Relaxed structures: I-42d ZnGeAs2(100) on P4mm BaTiO3(100)

1 cell of ZnGeAs2(100) on 4 of BaTiO3(100), with [010] along [011]; the film is strained by +1.9% and −0.2% in the plane and −0.8% along its normal. The learned potential PET-MAD placed the film on the substrate, for up to three pairs of terminations. DFT then relaxed up to 6 Å on each side of the interface, with the rest of the substrate held and the rest of the film rigid, and the same atoms of each slab alone.

The interface (32 As, 20 Ba, 16 Ge, 60 O, 20 Ti and 16 Zn atoms), relaxed in r2SCAN+rVV10:
164
Lattice="3.9762 4.0379 0 -7.9523 8.0758 0 0 0 56" pbc="T T F"
Ba 0.01 0.02 7.032
Ba -3.967 4.058 7.032
Ba 0.01 4.058 7.032
O -1.995 6.006 6.987
O 1.981 6.006 6.987
Ba -3.966 8.096 7.032
O -5.971 10.044 6.987
O -1.995 10.044 6.987
O -0.009 1.98 8.898
Ti -1.972 2.074 8.88
Ti 2.004 2.074 8.88
O -1.99 3.969 8.89
O 1.986 3.969 8.89
O -3.985 6.018 8.898
O -0.009 6.018 8.898
Ti -5.949 6.112 8.88
Ti -1.972 6.112 8.88
O -5.966 8.007 8.89
O -1.99 8.007 8.89
O -3.985 10.056 8.898
Ba 0.004 0.014 10.937
Ba -3.973 4.052 10.937
Ba 0.004 4.052 10.937
O -1.99 6.01 10.927
O 1.986 6.01 10.927
Ba -3.973 8.089 10.937
O -5.966 10.048 10.927
O -1.99 10.048 10.927
O 0 1.974 12.898
Ti -1.988 2.087 12.898
Ti 1.988 2.087 12.898
O -1.988 3.953 12.898
O 1.988 3.953 12.898
O -3.976 6.012 12.898
O 0 6.012 12.898
Ti -5.964 6.125 12.898
Ti -1.988 6.125 12.898
O -5.964 7.991 12.898
O -1.988 7.991 12.898
O -3.976 10.05 12.898
Ba 0 0.013 14.886
Ba -3.976 4.051 14.886
Ba 0 4.051 14.886
O -1.988 6.012 14.886
O 1.988 6.012 14.886
Ba -3.976 8.088 14.886
O -5.964 10.05 14.886
O -1.988 10.05 14.886
O 0 1.974 16.874
Ti -1.988 2.087 16.874
Ti 1.988 2.087 16.874
O -1.988 3.953 16.874
O 1.988 3.953 16.874
O -3.976 6.012 16.874
O 0 6.012 16.874
Ti -5.964 6.125 16.874
Ti -1.988 6.125 16.874
O -5.964 7.991 16.874
O -1.988 7.991 16.874
O -3.976 10.05 16.874
Ba 0 0.013 18.862
Ba -3.976 4.051 18.862
Ba 0 4.051 18.862
O -1.988 6.012 18.862
O 1.988 6.012 18.862
Ba -3.976 8.088 18.862
O -5.964 10.05 18.862
O -1.988 10.05 18.862
Ti 1.915 2.09 20.834
O 1.999 3.936 20.844
O -3.939 6.009 20.846
Ti -6.034 6.129 20.825
O -1.976 7.989 20.834
O -3.937 10.039 20.845
O 0.042 1.962 20.85
Ti -2.045 2.106 20.857
O -1.962 3.951 20.867
O 0.046 6.013 20.854
Ti -2.046 6.13 20.85
O -5.959 7.98 20.861
O 2.034 5.994 22.836
O -1.962 6.052 22.828
Ba -3.988 8.051 22.848
O -1.971 10.036 22.837
O -5.93 10.077 22.849
Ba 3.891 4.017 22.878
Ba 0.026 4.06 22.911
Ba -0.056 8.086 22.854
O -1.965 4.051 24.692
O -5.959 8.019 24.708
Ti -2.125 10.1 24.74
O 0.091 1.967 24.796
Ti -2.105 2.242 24.78
O -3.899 6.05 24.805
Ti -2.129 6.029 24.794
O 0.095 6.083 24.798
O -1.947 8.069 24.849
Ti -6.085 9.856 24.753
O -3.898 10.053 24.797
O 2.032 3.97 25.053
Ge 2.186 4.052 26.825
Zn -1.787 8.049 26.819
As -1.811 2.235 27.475
As -1.832 5.778 27.499
As -5.791 9.862 27.543
As -5.804 6.287 27.573
Ge -3.759 6.056 28.934
Zn 0.156 6.053 28.919
Zn 0.126 1.963 28.984
Ge -3.803 10.008 28.994
As -3.826 4.027 30.332
As 0.156 4.019 30.337
As -7.827 8.012 30.356
As -3.809 8.019 30.395
Ge -1.842 4.006 31.748
Ge 2.123 3.997 31.77
Zn -5.826 8.034 31.76
Zn -1.809 8.043 31.771
As -1.84 1.981 33.15
As -5.815 6.019 33.151
As -1.844 6.024 33.151
As -5.809 10.054 33.151
Zn 0.151 1.982 34.56
Ge -3.828 6.018 34.566
Zn 0.147 6.017 34.563
Ge -3.827 10.059 34.566
As -3.821 3.997 35.955
As 0.149 4 35.955
As -7.808 8.043 35.955
As -3.828 8.038 35.954
Ge -1.839 4.002 37.37
Ge 2.137 3.999 37.37
Zn -5.818 8.036 37.367
Zn -1.837 8.039 37.364
As -1.84 1.981 38.758
As -5.815 6.019 38.759
As -1.844 6.024 38.759
As -5.809 10.054 38.759
Zn 0.151 1.982 40.168
Ge -3.828 6.018 40.174
Zn 0.147 6.017 40.172
Ge -3.827 10.059 40.175
As -3.821 3.997 41.563
As 0.149 4 41.563
As -7.808 8.043 41.563
As -3.828 8.038 41.562
Ge -1.839 4.002 42.979
Ge 2.137 3.999 42.978
Zn -5.818 8.036 42.976
Zn -1.837 8.039 42.972
As -1.821 6.057 44.296
As -1.847 1.945 44.379
As -5.79 6.007 44.354
As -5.831 10.064 44.408
Ge -3.768 6.079 45.744
Zn 0.105 5.947 45.778
Ge -3.793 10.104 45.816
Zn 0.11 1.772 45.862
As -3.217 4.019 47.061
As -0.676 3.978 47.093
As -3.507 8.049 47.225
As 3.807 3.88 47.377
Zn -5.824 8.021 47.531
Ge -1.886 4.692 49.014

The strained slab of I-42d ZnGeAs2(100) alone (32 As, 16 Ge and 16 Zn atoms), relaxed in r2SCAN+rVV10:
64
Lattice="3.9762 4.0379 0 -7.9523 8.0758 0 0 0 38.4" pbc="T T F"
Ge 3.073 3.931 7.617
Zn -1.865 8.058 8.991
As -1.96 5.751 9.116
As -5.813 6.348 9.305
As 2.113 5.114 9.445
As 2.146 2.615 9.505
Zn -0.082 5.974 10.692
Ge -3.776 6.087 10.715
Zn 0.057 1.919 10.824
Ge -3.759 10.146 10.83
As -3.813 4.003 12.082
As 0.075 3.998 12.156
As -3.805 8.079 12.167
As -7.735 8.054 12.28
Ge -1.886 4.005 13.587
Ge 2.113 4.007 13.573
Zn -5.729 8.048 13.634
Zn -1.798 8.05 13.551
As -1.849 1.989 14.974
As -5.824 6.026 14.975
As -1.853 6.032 14.974
As -5.818 10.062 14.974
Zn 0.142 1.99 16.384
Ge -3.837 6.026 16.389
Zn 0.138 6.025 16.387
Ge -3.836 10.067 16.39
As -3.83 4.005 17.778
As 0.14 4.007 17.779
As -3.838 8.046 17.778
As -7.817 8.051 17.779
Ge -1.848 4.01 19.194
Ge 2.128 4.006 19.193
Zn -5.827 8.044 19.191
Zn -1.846 8.047 19.188
As -1.849 1.989 20.582
As -5.824 6.026 20.583
As -1.853 6.032 20.582
As -5.818 10.062 20.582
Zn 0.142 1.99 21.992
Ge -3.837 6.026 21.997
Zn 0.138 6.025 21.995
Ge -3.836 10.067 21.998
As -3.83 4.005 23.386
As 0.14 4.007 23.387
As -3.838 8.046 23.386
As -7.817 8.051 23.387
Ge -1.848 4.01 24.802
Ge 2.128 4.006 24.801
Zn -5.827 8.044 24.799
Zn -1.846 8.047 24.796
As -1.83 6.065 26.12
As -1.856 1.952 26.203
As -5.799 6.014 26.178
As -5.84 10.071 26.232
Zn 0.096 5.955 27.601
Ge -3.777 6.086 27.567
Ge -3.802 10.111 27.64
Zn 0.101 1.78 27.686
As -3.226 4.026 28.884
As -0.685 3.985 28.917
As -3.517 8.056 29.049
As 3.797 3.888 29.201
Zn -5.834 8.029 29.354
Ge -1.896 4.699 30.838

The interface (32 As, 20 Ba, 16 Ge, 60 O, 20 Ti and 16 Zn atoms), relaxed in r2SCAN+rVV10:
164
Lattice="3.9762 4.0379 0 -7.9523 8.0758 0 0 0 56" pbc="T T F"
O 0.096 1.929 6.815
O -1.941 3.887 6.837
O 2.035 3.887 6.837
O -3.88 5.967 6.815
O 0.096 5.967 6.815
O -5.917 7.925 6.837
O -1.941 7.925 6.837
O -3.88 10.005 6.815
Ti -2.064 2.096 6.948
Ti 1.912 2.096 6.948
Ti -6.04 6.134 6.948
Ti -2.064 6.134 6.948
Ba -0.019 4.047 8.748
Ba 3.957 4.047 8.748
Ba -3.995 8.085 8.748
Ba -0.019 8.085 8.748
O -1.966 6.004 8.828
O 2.011 6.004 8.828
O -5.942 10.042 8.828
O -1.966 10.042 8.828
O 0.048 1.962 10.815
Ti -2.057 2.101 10.833
Ti 1.919 2.101 10.833
O -1.969 3.935 10.818
O 2.007 3.935 10.818
O -3.928 6 10.815
O 0.048 6 10.815
Ti -6.033 6.139 10.833
Ti -2.057 6.139 10.833
O -5.945 7.973 10.818
O -1.969 7.973 10.818
O -3.928 10.038 10.815
Ba 0 0.013 12.801
Ba -3.976 4.051 12.801
Ba 0 4.051 12.801
O -1.988 6.012 12.801
O 1.988 6.012 12.801
Ba -3.976 8.088 12.801
O -5.964 10.05 12.801
O -1.988 10.05 12.801
O 0 1.974 14.789
Ti -1.988 2.087 14.789
Ti 1.988 2.087 14.789
O -1.988 3.953 14.789
O 1.988 3.953 14.789
O -3.976 6.012 14.789
O 0 6.012 14.789
Ti -5.964 6.125 14.789
Ti -1.988 6.125 14.789
O -5.964 7.991 14.789
O -1.988 7.991 14.789
O -3.976 10.05 14.789
Ba 0 0.013 16.777
Ba -3.976 4.051 16.777
Ba 0 4.051 16.777
O -1.988 6.012 16.777
O 1.988 6.012 16.777
Ba -3.976 8.088 16.777
O -5.964 10.05 16.777
O -1.988 10.05 16.777
O 0 1.974 18.765
Ti -1.988 2.087 18.765
Ti 1.988 2.087 18.765
O -1.988 3.953 18.765
O 1.988 3.953 18.765
O -3.976 6.012 18.765
O 0 6.012 18.765
Ti -5.964 6.125 18.765
Ti -1.988 6.125 18.765
O -5.964 7.991 18.765
O -1.988 7.991 18.765
O -3.976 10.05 18.765
O -2.005 6.018 20.717
Ba -3.978 8.081 20.748
O -5.949 10.028 20.712
Ba -0.024 0.037 20.752
Ba -3.952 4.022 20.751
Ba 0.001 4.053 20.753
O 1.986 6.019 20.763
O -1.986 10.055 20.777
Ti -5.971 6.084 22.626
O -0.02 1.977 22.769
Ti -1.98 2.082 22.771
Ti 1.978 2.094 22.817
O -1.988 3.953 22.753
O 1.989 3.988 22.769
O -4.032 6.004 22.822
O 0.016 6.022 22.779
Ti -1.975 6.112 22.828
O -5.97 7.941 22.803
O -1.992 8.042 22.801
O -3.927 10.035 22.805
O -1.992 5.984 24.61
O -5.959 10.041 24.593
Ba -3.96 4.031 24.746
Ba -4.002 8.076 24.737
Ba -0.002 0.014 24.76
O -1.975 2.019 24.799
Ba 0.004 4.045 24.759
O -2.021 10.023 25.148
Zn 1.959 6.034 26.854
Ge -5.917 6.066 26.957
As 1.906 3.786 27.642
As -5.955 8.284 27.602
As -1.911 7.839 27.689
As -2.006 4.238 27.776
Zn 3.932 4.039 29.085
Ge 0.045 4.048 29.16
Zn -4.029 8.005 29.16
Ge 0.006 8.003 29.233
As 0 2.001 30.517
As -3.98 10.076 30.5
As -3.991 6.011 30.566
As 0.007 6.008 30.614
Ge -5.967 10.062 31.934
Zn -1.953 1.989 31.964
Zn -2.004 6.021 31.97
Ge -2.015 10.062 31.953
As -1.994 4.004 33.343
As 1.978 4.01 33.343
As -5.971 8.043 33.342
As -1.987 8.04 33.342
Ge -0.006 4.004 34.757
Zn -3.98 8.044 34.752
Ge -0.005 8.045 34.758
Zn -3.984 12.079 34.755
As 0.001 1.983 36.146
As -3.987 6.029 36.147
As -0.007 6.024 36.146
As -3.982 10.061 36.147
Zn -1.996 6.022 37.559
Zn 1.985 6.025 37.556
Ge -5.969 10.064 37.562
Ge -1.994 10.06 37.561
As -5.971 8.043 38.95
As -1.994 4.004 38.951
As 1.978 4.01 38.951
As -1.987 8.04 38.95
Ge -0.006 4.004 40.365
Zn -3.98 8.044 40.36
Ge -0.005 8.045 40.366
Zn -3.984 12.079 40.363
As 0.001 1.983 41.754
As -3.987 6.029 41.755
As -0.007 6.024 41.754
As -3.982 10.061 41.755
Zn -1.996 6.022 43.167
Zn 1.985 6.025 43.164
Ge -5.969 10.064 43.17
Ge -1.994 10.06 43.169
As -1.968 3.993 44.546
As 2 4.043 44.488
As -5.977 8.006 44.571
As -2.01 8.049 44.6
Ge 0.053 4.064 45.935
Ge -3.948 4.051 46.008
Zn -4.025 12.008 45.969
Zn -4.021 7.833 46.054
As 0.605 2.004 47.252
As -4.806 10.039 47.285
As 0.314 6.034 47.417
As -4.3 5.904 47.569
Zn -2.003 6.007 47.722
Ge 1.935 2.677 49.206

The interface (32 As, 20 Ba, 16 Ge, 60 O, 20 Ti and 16 Zn atoms), relaxed in r2SCAN+rVV10:
164
Lattice="3.9762 4.0379 0 -7.9523 8.0758 0 0 0 56" pbc="T T F"
O -1.995 6.006 7.038
O 1.981 6.006 7.038
O -5.971 10.044 7.038
O -1.995 10.044 7.038
Ba 0.01 0.02 7.083
Ba -3.967 4.058 7.083
Ba 0.01 4.058 7.083
Ba -3.966 8.096 7.083
O -0.009 1.98 8.949
Ti -1.972 2.074 8.931
Ti 2.004 2.074 8.931
O -1.99 3.969 8.941
O 1.986 3.969 8.941
O -3.985 6.018 8.949
O -0.009 6.018 8.949
Ti -5.949 6.112 8.931
Ti -1.972 6.112 8.931
O -5.966 8.007 8.941
O -1.99 8.007 8.941
O -3.985 10.056 8.949
Ba 0.004 0.014 10.989
Ba -3.973 4.052 10.989
Ba 0.004 4.052 10.989
O -1.99 6.01 10.978
O 1.986 6.01 10.978
Ba -3.973 8.089 10.989
O -5.966 10.048 10.978
O -1.99 10.048 10.978
O 0 1.974 12.949
Ti -1.988 2.087 12.949
Ti 1.988 2.087 12.949
O -1.988 3.953 12.949
O 1.988 3.953 12.949
O -3.976 6.012 12.949
O 0 6.012 12.949
Ti -5.964 6.125 12.949
Ti -1.988 6.125 12.949
O -5.964 7.991 12.949
O -1.988 7.991 12.949
O -3.976 10.05 12.949
Ba 0 0.013 14.937
Ba -3.976 4.051 14.937
Ba 0 4.051 14.937
O -1.988 6.012 14.937
O 1.988 6.012 14.937
Ba -3.976 8.088 14.937
O -5.964 10.05 14.937
O -1.988 10.05 14.937
O 0 1.974 16.925
Ti -1.988 2.087 16.925
Ti 1.988 2.087 16.925
O -1.988 3.953 16.925
O 1.988 3.953 16.925
O -3.976 6.012 16.925
O 0 6.012 16.925
Ti -5.964 6.125 16.925
Ti -1.988 6.125 16.925
O -5.964 7.991 16.925
O -1.988 7.991 16.925
O -3.976 10.05 16.925
Ba 0 0.013 18.913
Ba -3.976 4.051 18.913
Ba 0 4.051 18.913
O -1.988 6.012 18.913
O 1.988 6.012 18.913
Ba -3.976 8.088 18.913
O -5.964 10.05 18.913
O -1.988 10.05 18.913
Ti -5.97 6.096 20.83
Ti -1.98 6.101 20.839
O 0.003 1.955 20.919
Ti -1.99 2.074 20.868
Ti 1.97 2.061 20.868
O 1.984 3.943 20.932
O -1.972 3.963 20.921
O -3.961 5.998 20.916
O 0.011 6.006 20.927
O -5.966 7.973 20.907
O -1.975 7.987 20.917
O -3.966 10.028 20.912
O -1.959 2.019 22.943
Ba -3.949 4.036 22.924
Ba -3.995 8.044 22.875
O -5.946 10.013 22.925
O -1.955 10.047 22.927
Ba -4.016 12.046 22.899
Ba 0.012 3.994 22.958
O -1.958 6.032 22.956
Ti -2.071 10.016 24.749
Ti 1.913 6.005 24.831
Ti -2.07 6.193 24.78
Ti -6.061 9.794 24.816
O 0.098 1.971 24.904
O 2.111 4.074 24.946
O 0.107 6.045 24.94
O -3.871 6.059 24.928
O -5.947 7.973 24.94
O -1.912 8.066 24.888
O -3.872 9.999 24.857
O -1.883 4.103 24.964
As 2.339 3.46 26.7
As -1.992 3.692 26.785
Ge 0.318 4.241 27.841
Ge -0.321 8.12 27.791
Zn 0.215 0.241 28.017
Zn -2.828 8.07 28.252
As -3.585 6.002 29.218
As -3.482 10.217 29.219
As 0.442 2.235 29.281
As 0.416 6.225 29.266
Zn -1.576 2.107 30.687
Zn -1.562 6.116 30.674
Ge -5.49 6.21 30.692
Ge -5.508 10.181 30.662
As -1.557 8.185 32.048
As -1.556 4.127 32.078
As 2.425 4.125 32.056
As -5.527 8.193 32.086
Ge -3.54 4.13 33.484
Ge 0.435 4.127 33.485
Zn -7.519 8.166 33.478
Zn -3.538 8.169 33.482
As 0.441 2.105 34.873
As 0.437 6.148 34.872
As -3.547 6.151 34.873
As -3.541 10.187 34.873
Zn -1.55 2.112 36.286
Ge -5.529 6.146 36.289
Zn -1.555 6.147 36.282
Ge -5.528 10.187 36.288
As -1.552 4.13 37.678
As 2.417 4.132 37.677
As -5.527 8.167 37.676
As -1.548 8.162 37.677
Ge -3.54 4.13 39.092
Ge 0.435 4.127 39.093
Zn -7.519 8.166 39.086
Zn -3.538 8.169 39.09
As 0.441 2.105 40.481
As 0.437 6.148 40.48
As -3.547 6.151 40.481
As -3.541 10.187 40.482
Zn -1.55 2.112 41.894
Ge -5.529 6.146 41.897
Zn -1.555 6.147 41.89
Ge -5.528 10.187 41.896
As -1.552 4.13 43.286
As 2.417 4.132 43.285
As -5.527 8.167 43.284
As -1.548 8.162 43.285
Zn -7.5 8.255 44.618
Ge -3.517 4.074 44.721
Zn -3.53 8.096 44.717
Ge 0.381 4.103 44.754
As -3.46 10.27 45.847
As 0.571 2.082 46.15
As -3.603 6.048 46.13
As 0.447 6.112 46.237
Zn 2.576 5.055 47.142
Zn -1.695 6.818 47.335
Ge -5.28 10.588 47.406
Ge -5.631 6.379 47.474
As -4.879 8.513 48.861
As -2.363 8.511 48.959

The strained slab of I-42d ZnGeAs2(100) alone (32 As, 16 Ge and 16 Zn atoms), relaxed in r2SCAN+rVV10:
64
Lattice="3.9762 4.0379 0 -7.9523 8.0758 0 0 0 35.84" pbc="T T F"
As 2.165 4.944 6.652
As -1.807 3.427 6.77
Ge 0.298 4.204 8.158
Ge 0.109 7.89 8.228
Zn -0.136 0.211 8.273
Zn -2.429 7.989 8.472
As -3.422 10.159 9.332
As 0.605 2.149 9.478
As -3.418 5.981 9.452
As 0.398 6.038 9.767
Ge -5.419 6.213 10.831
Zn -1.423 2.037 10.894
Ge -5.38 10.121 10.875
Zn -1.593 6.1 11.077
As -1.491 4.041 12.333
As 2.53 4.058 12.296
As -5.441 8.146 12.295
As -1.493 8.225 12.292
Ge -3.465 4.084 13.722
Ge 0.51 4.081 13.723
Zn -7.444 8.12 13.717
Zn -3.463 8.122 13.72
As 0.516 2.059 15.112
As -3.472 6.105 15.111
As 0.512 6.102 15.111
As -3.465 10.14 15.112
Zn -1.475 2.066 16.524
Ge -5.454 6.1 16.527
Zn -1.479 6.101 16.521
Ge -5.453 10.141 16.526
As -1.477 4.083 17.916
As 2.493 4.086 17.916
As -5.452 8.121 17.915
As -1.472 8.115 17.916
Ge -3.465 4.084 19.331
Ge 0.51 4.081 19.331
Zn -7.444 8.12 19.325
Zn -3.463 8.122 19.328
As 0.516 2.059 20.72
As -3.472 6.105 20.72
As 0.512 6.102 20.719
As -3.465 10.14 20.72
Zn -1.475 2.066 22.133
Ge -5.454 6.1 22.136
Zn -1.479 6.101 22.129
Ge -5.453 10.141 22.134
As -1.477 4.083 23.524
As 2.493 4.086 23.524
As -5.452 8.121 23.523
As -1.472 8.115 23.524
Zn -7.425 8.209 24.857
Ge -3.442 4.028 24.96
Ge 0.456 4.056 24.993
Zn -3.454 8.05 24.956
As -3.385 10.223 26.086
As 0.646 2.035 26.388
As -3.528 6.001 26.369
As 0.523 6.065 26.476
Zn 2.651 5.008 27.381
Zn -1.62 6.771 27.574
Ge -5.204 10.542 27.645
Ge -5.556 6.333 27.713
As -4.804 8.466 29.1
As -2.287 8.465 29.198
